Relaxed structures: I4/mmm Mn3Ga(100) on P4/mmm MnGa(110)

1 cell of Mn3Ga(100) on 1 of MnGa(110), with [010] along [1-10]; the film is strained by +2.9% and +0.1% in the plane and −1.6% along its normal. The learned potential PET-MAD placed the film on the substrate, for up to three pairs of terminations. DFT then relaxed up to 6 Å on each side of the interface, with the rest of the substrate held and the rest of the film rigid, and the same atoms of each slab alone.

The interface (19 Ga and 33 Mn atoms), relaxed in r2SCAN+rVV10:
52
Lattice="3.9116 0 0 0 7.2831 0 0 0 36" pbc="T T F"
Mn 1.956 0 6.554
Ga 0 1.821 6.554
Mn 1.956 3.642 6.554
Ga 0 5.462 6.554
Mn 0 0 8.51
Ga 1.956 1.821 8.51
Mn 0 3.642 8.51
Ga 1.956 5.462 8.51
Mn 1.956 0 10.466
Ga 0 1.821 10.466
Mn 1.956 3.642 10.466
Ga 0 5.462 10.466
Mn 3.91 0.008 12.398
Ga 1.954 1.823 12.407
Mn 3.91 3.643 12.409
Ga 1.954 5.467 12.409
Mn 1.953 3.641 14.348
Ga 3.909 5.49 14.338
Mn 1.953 0.019 14.363
Ga 3.909 1.813 14.367
Ga 1.952 1.812 16.335
Mn 3.908 3.664 16.268
Ga 1.952 5.48 16.285
Mn 3.908 7.272 16.315
Mn 1.951 7.255 18.231
Mn 3.907 1.783 18.268
Mn 1.951 3.621 18.258
Ga 3.907 5.46 18.29
Ga 1.951 1.801 20.138
Mn 3.907 3.623 20.149
Mn 1.951 5.454 20.139
Mn 3.907 7.279 20.128
Mn 3.907 1.809 22.008
Mn 1.951 3.641 22.008
Ga 3.907 5.465 22.007
Mn 1.951 7.275 22.008
Ga 1.951 1.812 23.877
Mn 3.907 3.633 23.877
Mn 1.951 5.454 23.877
Mn 3.907 7.275 23.877
Mn 3.907 1.812 25.748
Mn 1.951 3.633 25.748
Ga 3.907 5.454 25.748
Mn 1.951 7.275 25.748
Ga 1.951 1.812 27.618
Mn 3.907 3.633 27.618
Mn 1.951 5.454 27.618
Mn 3.907 7.275 27.618
Mn 3.907 1.812 29.489
Mn 1.951 3.633 29.489
Ga 3.907 5.454 29.489
Mn 1.951 7.275 29.489

The slab of P4/mmm MnGa(110) alone (12 Ga and 12 Mn atoms), relaxed in r2SCAN+rVV10:
24
Lattice="3.9116 0 0 0 7.2831 0 0 0 23.04" pbc="T T F"
Mn 1.956 0 6.63
Ga 0 1.821 6.63
Mn 1.956 3.642 6.63
Ga 0 5.462 6.63
Mn 0 0 8.586
Ga 1.956 1.821 8.586
Mn 0 3.642 8.586
Ga 1.956 5.462 8.586
Mn 1.956 0 10.542
Ga 0 1.821 10.542
Mn 1.956 3.642 10.542
Ga 0 5.462 10.542
Mn 0 0 12.468
Ga 1.956 1.821 12.494
Mn 0 3.642 12.468
Ga 1.956 5.462 12.494
Mn 1.956 0 14.434
Mn 1.956 3.642 14.434
Ga 0 1.821 14.466
Ga 0 5.462 14.466
Ga 1.956 1.821 16.431
Ga 1.956 5.462 16.431
Mn 0 0 16.474
Mn 0 3.642 16.474

The strained slab of I4/mmm Mn3Ga(100) alone (7 Ga and 21 Mn atoms), relaxed in r2SCAN+rVV10:
28
Lattice="3.9116 0 0 0 7.2831 0 0 0 25.6" pbc="T T F"
Mn 1.957 3.643 7.111
Mn 1.957 7.277 7.111
Mn 0.002 1.819 7.205
Ga 0.001 5.46 7.156
Mn 1.957 5.46 9.019
Ga 1.957 1.819 9.073
Mn 0.001 3.639 9.066
Mn 0.001 7.281 9.066
Mn 0.002 1.819 10.923
Mn 1.957 3.648 10.946
Ga 0.002 5.46 10.935
Mn 1.957 7.272 10.946
Ga 1.958 1.819 12.8
Mn 0.002 3.639 12.8
Mn 1.958 5.46 12.8
Mn 0.002 7.281 12.8
Mn 0.002 1.819 14.671
Mn 1.958 3.639 14.671
Ga 0.002 5.46 14.671
Mn 1.958 7.281 14.671
Ga 1.958 1.819 16.541
Mn 0.002 3.639 16.541
Mn 1.958 5.46 16.541
Mn 0.002 7.281 16.541
Mn 0.002 1.819 18.412
Mn 1.958 3.639 18.412
Ga 0.002 5.46 18.412
Mn 1.958 7.281 18.412
